Relaxed structures from a DFT study of these cases:
- bis(cyclopentadienyl)ruthenium adsorbed on β-Si3N4(0001) with 6.0 OH and 6.0 NH per nm²
- the reaction O-H* + RuCp2 → O-Ru(C5H5)* + CpH (RuCp2 = bis(cyclopentadienyl)ruthenium) on β-Si3N4(0001) with 6.0 OH and 6.0 NH per nm²
- the reaction N-H* + RuCp2 → N-Ru(C5H5)* + CpH (RuCp2 = bis(cyclopentadienyl)ruthenium) on β-Si3N4(0001) with 6.0 OH and 6.0 NH per nm²

They can include metastable forms and reference structures, such as a clean host or a free molecule. Learned potentials proposed many of the starting structures, and made any amorphous part.

A slab (C10H46N60O9RuSi45), relaxed in r2SCAN+rVV10 with the first 60 atoms held:
171
Lattice="13.1581 0 0 -6.5791 11.3953 0 0 0 30" pbc="T T F"
H 10.907 0.976 6
H 6.859 1.361 6
H 1.971 1.461 6
H 4.328 4.775 6
H 0.28 5.159 6
H 8.55 5.26 6
H -2.251 8.573 6
H 6.859 8.958 6
H 1.971 9.058 6
H 4.546 1.866 6.36
H -0.657 2.727 6.36
H 9.268 3.005 6.359
H -2.033 5.664 6.36
H 5.922 6.525 6.36
H 2.69 6.803 6.359
H 4.546 9.463 6.36
H -0.657 10.323 6.36
H -3.89 10.602 6.359
N 8.772 0 7.197
Si 10.487 0.212 7.197
Si 7.731 1.378 7.197
Si 1.52 2.207 7.197
N -0.203 2.392 7.197
N 4.609 2.426 7.197
N 8.752 2.779 7.197
N 2.193 3.798 7.197
Si 3.908 4.011 7.197
Si 1.152 5.177 7.197
Si 8.099 6.006 7.197
N -1.97 6.225 7.197
N 6.376 6.19 7.197
N 2.173 6.577 7.197
N -4.386 7.597 7.197
Si -2.672 7.809 7.197
Si 7.731 8.975 7.197
Si 1.52 9.804 7.197
N -0.203 9.989 7.197
N 4.609 10.023 7.197
N -4.406 10.375 7.197
N 4.386 0 8.649
N 10.985 1.02 8.649
N 1.97 1.372 8.649
N 6.782 1.406 8.649
Si 5.059 1.591 8.649
Si -1.152 2.42 8.649
Si 9.251 3.586 8.649
N -2.193 3.798 8.649
N 4.406 4.818 8.649
N 0.203 5.205 8.649
N 8.549 5.171 8.649
Si -1.52 5.39 8.649
Si 5.427 6.218 8.649
Si 2.672 7.384 8.649
N 4.386 7.597 8.649
N -2.173 8.617 8.649
N 1.97 8.969 8.649
N 6.782 9.003 8.649
Si 5.059 9.188 8.649
Si -1.152 10.017 8.649
Si -3.908 11.183 8.649
Si 10.494 0.198 10.098
Si 7.739 1.387 10.101
Si 1.511 2.211 10.103
N -0.217 2.392 10.099
N 4.615 2.416 10.1
N 8.765 2.788 10.099
N 2.189 3.802 10.115
Si 3.909 4.005 10.095
Si 1.159 5.191 10.097
Si 8.084 6.007 10.098
N -1.966 6.206 10.099
N 6.359 6.192 10.098
N 2.181 6.594 10.099
N -4.383 7.594 10.117
Si -2.665 7.796 10.101
Si 7.741 8.984 10.097
Si 1.503 9.806 10.096
N -0.221 9.99 10.099
N 4.617 10.008 10.1
N -4.397 10.39 10.105
N 2.195 11.394 10.124
N 4.377 4.832 11.534
N 8.519 5.168 11.549
N 1.946 8.974 11.546
N 6.797 8.98 11.54
N 4.39 0 11.645
N 10.996 0.995 11.551
N 1.971 1.398 11.559
N 6.805 1.412 11.56
Si 5.075 1.591 11.564
Si -1.156 2.404 11.563
Si 9.249 3.603 11.558
N 0.219 5.235 11.55
Si -1.503 5.387 11.562
Si 5.41 6.211 11.556
Si 2.668 7.403 11.56
N -2.166 8.59 11.555
Si 5.088 9.182 11.559
Si -1.173 10.002 11.56
Si -3.915 11.205 11.572
N -2.188 3.796 11.661
N 4.384 7.604 11.663
N 4.583 2.482 12.93
N -4.449 10.336 12.932
Si 10.483 0.217 13.015
Si 7.741 1.359 13.013
Si 1.555 2.222 13.027
N -0.153 2.418 12.963
N 8.775 2.726 12.967
Si 3.897 4.028 13
Si 1.149 5.167 13.016
Si 8.11 6.011 13.014
N -2.023 6.24 12.964
N 6.403 6.211 12.968
N 2.178 6.545 12.977
Si -2.696 7.827 13.027
Si 7.732 8.957 13.013
Si 1.539 9.809 13.008
N -0.162 10.008 12.959
N 4.579 10.042 12.965
N 2.198 3.816 13.147
N 8.766 7.589 13.148
N 2.202 11.39 13.169
H 9.556 2.63 13.615
H -0.467 3.119 13.633
H -2.494 5.618 13.621
H 2.962 6.43 13.621
H 6.105 6.935 13.622
H 4.136 9.416 13.637
H -0.504 10.671 13.65
H 5.033 2.143 13.775
H -4.17 10.747 13.816
H 8.44 4.214 14.204
H 5.288 5.187 14.216
H -0.581 5.757 14.208
H 1.889 8.012 14.186
O 10.936 1.081 14.327
O 6.711 1.42 14.28
H 11.862 1.371 14.264
O 4.378 4.858 14.326
O 0.163 5.14 14.318
O 8.62 5.163 14.315
H -1.277 8.915 14.293
O 6.764 8.915 14.33
O 2.045 8.966 14.315
H 6.07 9.589 14.286
O 1.93 1.349 14.357
O -2.198 8.623 14.358
H 4.511 0.06 14.784
H 2.582 1.709 14.966
H 6.848 0.956 15.127
C 4.399 0.229 15.844
H 1.871 11.106 15.75
H 4.832 2.432 16.082
C 4.539 1.489 16.521
H -2.786 9.609 16.578
C 1.451 11.097 16.745
C -2.591 10.647 16.797
H 0.875 8.953 16.999
Ru 5.945 0.056 17.381
H 8.309 1.812 17.445
C 0.953 9.942 17.421
C 7.988 0.803 17.655
C 4.216 1.276 17.895
C -2.698 11.293 18.064
H 4.226 2.027 18.669
C 0.617 10.327 18.754
C 7.477 0.325 18.898
H -2.978 10.821 18.992
H 0.217 9.679 19.518
H 7.327 0.913 19.79

A slab (C10H46N60O9RuSi45), relaxed in r2SCAN+rVV10 with the first 60 atoms held:
171
Lattice="13.1581 0 0 -6.5791 11.3953 0 0 0 30" pbc="T T F"
H 10.907 0.976 6
H 6.859 1.361 6
H 1.971 1.461 6
H 4.328 4.775 6
H 0.28 5.159 6
H 8.55 5.26 6
H -2.251 8.573 6
H 6.859 8.958 6
H 1.971 9.058 6
H 4.546 1.866 6.36
H -0.657 2.727 6.36
H 9.268 3.005 6.359
H -2.033 5.664 6.36
H 5.922 6.525 6.36
H 2.69 6.803 6.359
H 4.546 9.463 6.36
H -0.657 10.323 6.36
H -3.89 10.602 6.359
N 8.772 0 7.197
Si 10.487 0.212 7.197
Si 7.731 1.378 7.197
Si 1.52 2.207 7.197
N -0.203 2.392 7.197
N 4.609 2.426 7.197
N 8.752 2.779 7.197
N 2.193 3.798 7.197
Si 3.908 4.011 7.197
Si 1.152 5.177 7.197
Si 8.099 6.006 7.197
N -1.97 6.225 7.197
N 6.376 6.19 7.197
N 2.173 6.577 7.197
N -4.386 7.597 7.197
Si -2.672 7.809 7.197
Si 7.731 8.975 7.197
Si 1.52 9.804 7.197
N -0.203 9.989 7.197
N 4.609 10.023 7.197
N -4.406 10.375 7.197
N 4.386 0 8.649
N 10.985 1.02 8.649
N 1.97 1.372 8.649
N 6.782 1.406 8.649
Si 5.059 1.591 8.649
Si -1.152 2.42 8.649
Si 9.251 3.586 8.649
N -2.193 3.798 8.649
N 4.406 4.818 8.649
N 0.203 5.205 8.649
N 8.549 5.171 8.649
Si -1.52 5.39 8.649
Si 5.427 6.218 8.649
Si 2.672 7.384 8.649
N 4.386 7.597 8.649
N -2.173 8.617 8.649
N 1.97 8.969 8.649
N 6.782 9.003 8.649
Si 5.059 9.188 8.649
Si -1.152 10.017 8.649
Si -3.908 11.183 8.649
N 8.772 0 10.119
Si 10.492 0.199 10.098
Si 7.74 1.392 10.098
Si 1.503 2.21 10.097
N -0.222 2.397 10.102
N 4.614 2.408 10.1
N 8.765 2.793 10.102
N 2.192 3.799 10.12
Si 3.913 3.996 10.098
Si 1.159 5.189 10.098
Si 8.085 6.008 10.099
N -1.966 6.206 10.102
N 6.359 6.195 10.099
N 2.186 6.589 10.098
N -4.386 7.597 10.118
Si -2.665 7.795 10.098
Si 7.741 8.988 10.097
Si 1.504 9.807 10.097
N -0.221 9.994 10.1
N 4.612 10.006 10.098
N -4.392 10.388 10.1
N 1.947 1.377 11.546
N 6.8 1.424 11.549
N 4.415 4.792 11.549
N -2.162 8.591 11.55
N 1.941 8.972 11.548
N 6.798 9.029 11.547
N 10.996 0.993 11.551
Si 5.081 1.587 11.564
Si -1.165 2.404 11.569
Si 9.241 3.606 11.57
N 0.22 5.227 11.55
N 8.522 5.178 11.553
Si -1.502 5.385 11.568
Si 5.412 6.204 11.56
Si 2.665 7.403 11.56
Si 5.078 9.183 11.559
Si -1.164 10.001 11.564
Si -3.912 11.202 11.562
N 4.388 0 11.663
N 10.964 3.797 11.67
N 4.385 7.597 11.655
Si 10.471 0.216 13.014
Si 7.733 1.358 13.016
Si 1.541 2.215 13.012
N -0.161 2.411 12.969
N 4.572 2.445 12.97
N 8.747 2.735 12.969
Si 3.893 4.02 13.017
Si 1.156 5.158 13.015
Si 8.107 6.021 13.016
N -2.013 6.243 12.974
N 6.405 6.222 12.966
N 2.185 6.53 12.965
Si -2.692 7.819 13.016
Si 7.73 8.961 13.014
Si 1.536 9.812 13.016
N -0.168 10.013 12.971
N 4.566 10.034 12.966
N -4.4 10.334 12.97
N 2.196 3.797 13.147
N -4.389 7.603 13.133
N 2.193 11.392 13.14
H 4.114 1.824 13.637
H -2.475 5.628 13.646
H 2.955 6.44 13.628
H 6.099 6.932 13.631
H 4.097 9.414 13.626
H -3.629 10.237 13.63
H -0.472 10.727 13.633
H 9.484 2.694 13.671
H -0.47 3.093 13.661
H 1.882 0.435 14.241
H -0.554 5.761 14.237
H 1.871 8.032 14.245
H -1.319 8.998 14.247
H 6.012 9.556 14.23
O 10.913 1.054 14.337
O 6.757 1.308 14.325
O 2.071 1.385 14.314
H 11.833 1.354 14.35
H 6.039 1.958 14.272
O 4.346 4.888 14.323
O 0.184 5.135 14.322
H 5.264 5.199 14.255
O 8.622 5.245 14.347
O -2.235 8.688 14.321
O 6.747 8.926 14.317
O 2.061 8.981 14.319
H 8.424 4.302 14.4
H -2.04 3.719 14.881
C 10.775 3.842 15.897
H 9.616 1.959 16.275
H 1.309 2.887 16.271
H -1.55 5.847 16.473
C 9.965 2.915 16.63
C -2.126 4.972 16.733
H -0.082 0.634 16.809
C 0.8 2.661 17.194
C 0.064 1.469 17.478
Ru -1.274 3.185 17.628
C 9.736 3.473 17.924
C 10.392 4.74 17.987
C 0.758 3.489 18.355
H 1.221 4.459 18.455
H 9.165 3.014 18.716
C -0.432 1.562 18.816
H -2.756 5.407 18.834
H 12.137 0.818 19.327
C -0.001 2.812 19.357
H -0.211 3.178 20.35

A slab (C10H46N60O9RuSi45), relaxed in r2SCAN+rVV10 with the first 60 atoms held:
171
Lattice="13.1581 0 0 -6.5791 11.3953 0 0 0 30" pbc="T T F"
H 10.907 0.976 6
H 6.859 1.361 6
H 1.971 1.461 6
H 4.328 4.775 6
H 0.28 5.159 6
H 8.55 5.26 6
H -2.251 8.573 6
H 6.859 8.958 6
H 1.971 9.058 6
H 4.546 1.866 6.36
H -0.657 2.727 6.36
H 9.268 3.005 6.359
H -2.033 5.664 6.36
H 5.922 6.525 6.36
H 2.69 6.803 6.359
H 4.546 9.463 6.36
H -0.657 10.323 6.36
H -3.89 10.602 6.359
N 8.772 0 7.197
Si 10.487 0.212 7.197
Si 7.731 1.378 7.197
Si 1.52 2.207 7.197
N -0.203 2.392 7.197
N 4.609 2.426 7.197
N 8.752 2.779 7.197
N 2.193 3.798 7.197
Si 3.908 4.011 7.197
Si 1.152 5.177 7.197
Si 8.099 6.006 7.197
N -1.97 6.225 7.197
N 6.376 6.19 7.197
N 2.173 6.577 7.197
N -4.386 7.597 7.197
Si -2.672 7.809 7.197
Si 7.731 8.975 7.197
Si 1.52 9.804 7.197
N -0.203 9.989 7.197
N 4.609 10.023 7.197
N -4.406 10.375 7.197
N 4.386 0 8.649
N 10.985 1.02 8.649
N 1.97 1.372 8.649
N 6.782 1.406 8.649
Si 5.059 1.591 8.649
Si -1.152 2.42 8.649
Si 9.251 3.586 8.649
N -2.193 3.798 8.649
N 4.406 4.818 8.649
N 0.203 5.205 8.649
N 8.549 5.171 8.649
Si -1.52 5.39 8.649
Si 5.427 6.218 8.649
Si 2.672 7.384 8.649
N 4.386 7.597 8.649
N -2.173 8.617 8.649
N 1.97 8.969 8.649
N 6.782 9.003 8.649
Si 5.059 9.188 8.649
Si -1.152 10.017 8.649
Si -3.908 11.183 8.649
N 8.772 0 10.12
Si 10.493 0.198 10.098
Si 7.74 1.391 10.098
Si 1.509 2.212 10.099
N -0.218 2.396 10.102
N 4.615 2.413 10.097
N 8.769 2.789 10.1
N 2.192 3.803 10.12
Si 3.913 3.999 10.095
Si 1.159 5.192 10.098
Si 8.085 6.006 10.099
N -1.967 6.206 10.1
N 6.359 6.192 10.099
N 2.184 6.592 10.101
N -4.384 7.594 10.118
Si -2.665 7.797 10.102
Si 7.738 8.981 10.097
Si 1.501 9.807 10.098
N -0.224 9.995 10.102
N 4.613 10.005 10.1
N -4.399 10.388 10.099
N 6.8 1.43 11.549
N 4.413 4.8 11.545
N 0.217 5.23 11.55
N 8.521 5.168 11.55
N 6.79 8.981 11.538
N 10.999 0.993 11.551
N 1.963 1.392 11.551
Si 5.078 1.589 11.558
Si -1.158 2.401 11.567
Si 9.247 3.601 11.565
Si -1.507 5.389 11.566
Si 5.415 6.209 11.561
Si 2.661 7.407 11.563
N -2.165 8.593 11.554
N 1.939 8.975 11.55
Si 5.079 9.18 11.56
Si -1.174 10.006 11.567
Si -3.921 11.198 11.566
N 4.383 0.007 11.657
N -2.188 3.795 11.67
N 4.38 7.596 11.664
N -4.447 10.319 12.919
Si 10.47 0.22 13.015
Si 7.729 1.358 13.016
Si 1.551 2.218 13.012
N -0.157 2.414 12.981
N 4.573 2.454 12.963
N 8.759 2.73 12.971
Si 3.889 4.028 13.005
Si 1.148 5.169 13.012
Si 8.114 6.008 13.018
N -2.021 6.248 12.968
N 6.406 6.209 12.974
N 2.173 6.542 12.973
Si -2.699 7.835 13.03
Si 7.726 8.949 13.009
Si 1.531 9.817 13.017
N -0.171 10.02 12.97
N 4.57 10.039 12.967
N 8.772 0 13.144
N 2.19 3.813 13.148
N 8.764 7.587 13.148
H 4.096 1.822 13.606
H 9.529 2.634 13.633
H -0.465 3.15 13.616
H -2.493 5.627 13.626
H 2.947 6.446 13.631
H 6.113 6.938 13.625
H 4.104 9.417 13.628
H -0.484 10.721 13.641
H -4.072 10.663 13.794
O 2.145 1.325 14.242
H 11.837 1.409 14.245
H 8.447 4.223 14.239
H 5.267 5.216 14.215
H -0.58 5.754 14.22
H 1.864 8.037 14.241
H 6.024 9.562 14.228
O 10.922 1.091 14.32
O 6.75 1.318 14.322
H 6.024 1.958 14.255
O 4.354 4.891 14.315
O 0.161 5.129 14.316
O 8.631 5.173 14.322
O 6.747 8.92 14.319
H -1.301 8.971 14.262
O 2.054 8.986 14.322
O -2.212 8.653 14.351
H 2.097 1.638 15.17
H 0.306 3.144 15.847
H 4.003 0.258 15.913
H 0.206 0.407 15.897
H 4.112 2.989 15.868
C 0.27 1.069 16.748
C 4.03 2.352 16.736
C 0.329 2.5 16.715
C 3.972 0.921 16.765
Ru 2.145 1.732 17.664
C 3.896 0.511 18.128
C 0.297 0.658 18.113
C 3.99 2.82 18.083
C 0.391 2.967 18.062
H 4.021 3.852 18.393
H 0.439 4 18.369
H -2.736 10.887 18.478
H -6.315 11.035 18.465
C 3.907 1.683 18.942
C 0.371 1.83 18.924
H 3.857 1.706 20.02
H 0.41 1.853 20.002

A slab (C10H46N60O9RuSi45), relaxed in r2SCAN+rVV10 with the first 60 atoms held:
171
Lattice="13.1581 0 0 -6.5791 11.3953 0 0 0 30" pbc="T T F"
H 10.907 0.976 6
H 6.859 1.361 6
H 1.971 1.461 6
H 4.328 4.775 6
H 0.28 5.159 6
H 8.55 5.26 6
H -2.251 8.573 6
H 6.859 8.958 6
H 1.971 9.058 6
H 4.546 1.866 6.36
H -0.657 2.727 6.36
H 9.268 3.005 6.359
H -2.033 5.664 6.36
H 5.922 6.525 6.36
H 2.69 6.803 6.359
H 4.546 9.463 6.36
H -0.657 10.323 6.36
H -3.89 10.602 6.359
N 8.772 0 7.197
Si 10.487 0.212 7.197
Si 7.731 1.378 7.197
Si 1.52 2.207 7.197
N -0.203 2.392 7.197
N 4.609 2.426 7.197
N 8.752 2.779 7.197
N 2.193 3.798 7.197
Si 3.908 4.011 7.197
Si 1.152 5.177 7.197
Si 8.099 6.006 7.197
N -1.97 6.225 7.197
N 6.376 6.19 7.197
N 2.173 6.577 7.197
N -4.386 7.597 7.197
Si -2.672 7.809 7.197
Si 7.731 8.975 7.197
Si 1.52 9.804 7.197
N -0.203 9.989 7.197
N 4.609 10.023 7.197
N -4.406 10.375 7.197
N 4.386 0 8.649
N 10.985 1.02 8.649
N 1.97 1.372 8.649
N 6.782 1.406 8.649
Si 5.059 1.591 8.649
Si -1.152 2.42 8.649
Si 9.251 3.586 8.649
N -2.193 3.798 8.649
N 4.406 4.818 8.649
N 0.203 5.205 8.649
N 8.549 5.171 8.649
Si -1.52 5.39 8.649
Si 5.427 6.218 8.649
Si 2.672 7.384 8.649
N 4.386 7.597 8.649
N -2.173 8.617 8.649
N 1.97 8.969 8.649
N 6.782 9.003 8.649
Si 5.059 9.188 8.649
Si -1.152 10.017 8.649
Si -3.908 11.183 8.649
N 8.772 0 10.119
Si 10.492 0.199 10.098
Si 7.74 1.392 10.098
Si 1.503 2.21 10.097
N -0.222 2.397 10.102
N 4.614 2.408 10.1
N 8.765 2.793 10.102
N 2.192 3.799 10.12
Si 3.913 3.996 10.098
Si 1.159 5.189 10.099
Si 8.085 6.008 10.099
N -1.966 6.206 10.102
N 6.359 6.195 10.099
N 2.186 6.589 10.099
N -4.386 7.598 10.117
Si -2.665 7.795 10.098
Si 7.74 8.988 10.097
Si 1.505 9.807 10.098
N -0.221 9.994 10.1
N 4.612 10.006 10.098
N -4.392 10.388 10.1
N 1.948 1.377 11.546
N 6.8 1.424 11.549
N 4.416 4.792 11.549
N -2.162 8.591 11.549
N 1.941 8.971 11.548
N 6.798 9.029 11.547
N 10.995 0.993 11.551
Si 5.08 1.587 11.564
Si -1.165 2.403 11.569
Si 9.241 3.606 11.569
N 0.22 5.227 11.551
N 8.523 5.178 11.553
Si -1.502 5.385 11.568
Si 5.412 6.203 11.561
Si 2.665 7.402 11.561
Si 5.078 9.182 11.559
Si -1.164 10.001 11.564
Si -3.911 11.202 11.562
N 4.388 0 11.663
N 10.964 3.797 11.67
N 4.385 7.596 11.657
Si 10.47 0.216 13.015
Si 7.733 1.359 13.015
Si 1.541 2.217 13.012
N -0.16 2.41 12.968
N 4.572 2.445 12.97
N 8.747 2.736 12.966
Si 3.893 4.02 13.017
Si 1.154 5.157 13.017
Si 8.109 6.022 13.016
N -2.013 6.243 12.975
N 6.406 6.22 12.967
N 2.183 6.531 12.967
Si -2.691 7.819 13.016
Si 7.73 8.961 13.013
Si 1.536 9.812 13.015
N -0.168 10.013 12.971
N 4.566 10.034 12.966
N -4.4 10.336 12.971
N 2.195 3.798 13.147
N -4.389 7.604 13.129
N 2.192 11.392 13.139
H 4.113 1.824 13.636
H -2.474 5.629 13.648
H 2.953 6.439 13.629
H 6.101 6.932 13.631
H 4.098 9.414 13.626
H -3.625 10.231 13.627
H -0.472 10.727 13.633
H 9.482 2.7 13.67
H -0.472 3.091 13.658
H 1.893 0.427 14.217
H 5.265 5.201 14.249
H -0.559 5.76 14.236
H 1.871 8.033 14.245
H -1.32 8.998 14.249
H 6.014 9.556 14.231
O 10.905 1.049 14.343
O 6.758 1.311 14.325
O 2.069 1.379 14.312
H 6.04 1.96 14.269
O 4.348 4.889 14.322
O 0.178 5.133 14.323
O 8.632 5.255 14.349
O -2.238 8.691 14.319
O 6.747 8.924 14.316
O 2.061 8.982 14.319
H 11.826 1.339 14.377
H 8.432 4.315 14.427
H -1.998 3.66 14.928
C 10.744 3.781 15.916
H 9.28 2.082 16.081
H 0.723 1.692 16.325
C 9.734 2.96 16.516
H -1.332 5.588 16.684
C -2.066 4.813 16.841
H 11.954 0.012 17.222
C 0.224 1.738 17.282
Ru -1.6 2.864 17.691
C 12.375 0.846 17.763
C 9.468 3.486 17.816
C 10.305 4.626 18.017
H 1.197 3.509 18.243
C 0.485 2.7 18.305
H 8.761 3.085 18.526
H -2.821 5.239 18.904
C 12.016 1.255 19.084
C -0.357 2.401 19.419
H 11.284 0.781 19.718
H -0.393 2.944 20.351

A slab (C10H46N60O9RuSi45), relaxed in r2SCAN+rVV10 with the first 60 atoms held:
171
Lattice="13.1581 0 0 -6.5791 11.3953 0 0 0 30" pbc="T T F"
H 10.907 0.976 6
H 6.859 1.361 6
H 1.971 1.461 6
H 4.328 4.775 6
H 0.28 5.159 6
H 8.55 5.26 6
H -2.251 8.573 6
H 6.859 8.958 6
H 1.971 9.058 6
H 4.546 1.866 6.36
H -0.657 2.727 6.36
H 9.268 3.005 6.359
H -2.033 5.664 6.36
H 5.922 6.525 6.36
H 2.69 6.803 6.359
H 4.546 9.463 6.36
H -0.657 10.323 6.36
H -3.89 10.602 6.359
N 8.772 0 7.197
Si 10.487 0.212 7.197
Si 7.731 1.378 7.197
Si 1.52 2.207 7.197
N -0.203 2.392 7.197
N 4.609 2.426 7.197
N 8.752 2.779 7.197
N 2.193 3.798 7.197
Si 3.908 4.011 7.197
Si 1.152 5.177 7.197
Si 8.099 6.006 7.197
N -1.97 6.225 7.197
N 6.376 6.19 7.197
N 2.173 6.577 7.197
N -4.386 7.597 7.197
Si -2.672 7.809 7.197
Si 7.731 8.975 7.197
Si 1.52 9.804 7.197
N -0.203 9.989 7.197
N 4.609 10.023 7.197
N -4.406 10.375 7.197
N 4.386 0 8.649
N 10.985 1.02 8.649
N 1.97 1.372 8.649
N 6.782 1.406 8.649
Si 5.059 1.591 8.649
Si -1.152 2.42 8.649
Si 9.251 3.586 8.649
N -2.193 3.798 8.649
N 4.406 4.818 8.649
N 0.203 5.205 8.649
N 8.549 5.171 8.649
Si -1.52 5.39 8.649
Si 5.427 6.218 8.649
Si 2.672 7.384 8.649
N 4.386 7.597 8.649
N -2.173 8.617 8.649
N 1.97 8.969 8.649
N 6.782 9.003 8.649
Si 5.059 9.188 8.649
Si -1.152 10.017 8.649
Si -3.908 11.183 8.649
N 8.773 0 10.122
Si 10.494 0.198 10.099
Si 7.74 1.39 10.098
Si 1.511 2.213 10.099
N -0.217 2.395 10.104
N 4.613 2.412 10.097
N 8.77 2.787 10.099
N 2.193 3.803 10.117
Si 3.913 3.999 10.096
Si 1.16 5.192 10.095
Si 8.085 6.006 10.098
N -1.968 6.206 10.099
N 6.358 6.191 10.099
N 2.185 6.593 10.101
N -4.384 7.594 10.116
Si -2.665 7.796 10.101
Si 7.738 8.981 10.096
Si 1.501 9.807 10.099
N -0.224 9.996 10.103
N 4.614 10.006 10.101
N -4.401 10.388 10.099
N 6.796 1.428 11.547
N 4.412 4.8 11.546
N 0.216 5.231 11.544
N 8.524 5.166 11.546
N 6.791 8.98 11.536
N 10.999 0.995 11.551
N 1.965 1.391 11.55
Si 5.073 1.586 11.559
Si -1.155 2.401 11.571
Si 9.249 3.599 11.562
Si -1.506 5.389 11.564
Si 5.416 6.207 11.563
Si 2.663 7.409 11.563
N -2.164 8.591 11.553
N 1.939 8.976 11.551
Si 5.08 9.182 11.564
Si -1.174 10.005 11.568
Si -3.927 11.195 11.568
N 4.378 0.003 11.661
N -2.186 3.794 11.671
N 4.382 7.597 11.667
N -4.461 10.316 12.924
Si 10.465 0.222 13.015
Si 7.726 1.359 13.014
Si 1.557 2.216 13.013
N -0.155 2.407 12.992
N 4.571 2.453 12.966
N 8.759 2.729 12.966
Si 3.889 4.028 13.009
Si 1.148 5.172 13.004
Si 8.115 6.001 13.015
N -2.014 6.246 12.969
N 6.409 6.199 12.972
N 2.172 6.545 12.972
Si -2.697 7.83 13.026
Si 7.724 8.935 13.005
Si 1.53 9.815 13.019
N -0.172 10.018 12.971
N 4.573 10.048 12.969
N 8.768 0 13.148
N 2.187 3.815 13.134
N 8.768 7.578 13.138
H 4.093 1.829 13.616
H 9.531 2.628 13.626
H -0.446 3.155 13.625
H -2.49 5.625 13.624
H 2.944 6.446 13.632
H 6.115 6.921 13.631
H 4.129 9.425 13.642
H -0.487 10.719 13.641
H -4.023 10.619 13.786
O 2.185 1.346 14.244
H 11.815 1.463 14.201
H 6.006 1.967 14.203
H 8.452 4.216 14.231
H -0.578 5.753 14.214
H 1.865 8.039 14.248
O 10.913 1.114 14.31
O 6.74 1.338 14.316
O 4.337 4.886 14.325
O 0.163 5.127 14.309
H 5.253 5.201 14.254
O 8.638 5.166 14.318
O -2.226 8.655 14.349
O 6.752 8.85 14.317
H -1.315 8.977 14.27
O 2.053 8.988 14.325
H 6.061 9.526 14.322
H 0.106 0.168 15.175
H 1.892 1.509 15.168
H 1.654 3.791 15.76
C 0.251 0.044 16.236
H -4.36 10.363 16.335
H 3.849 2.422 16.553
C 1.847 3.413 16.751
C -5.205 10.799 16.847
H 11.553 0.931 17.108
C 3.013 2.702 17.177
C 12.499 0.436 17.262
Ru 1.251 1.462 17.576
C 1.011 3.613 17.89
H 0.06 4.122 17.893
C -5.424 10.794 18.256
C 13.06 0.037 18.513
C 2.898 2.466 18.58
C 1.661 3.031 19.02
H -4.759 10.38 18.999
H 3.618 1.953 19.198
H 12.618 0.196 19.484
H 1.282 3.012 20.03
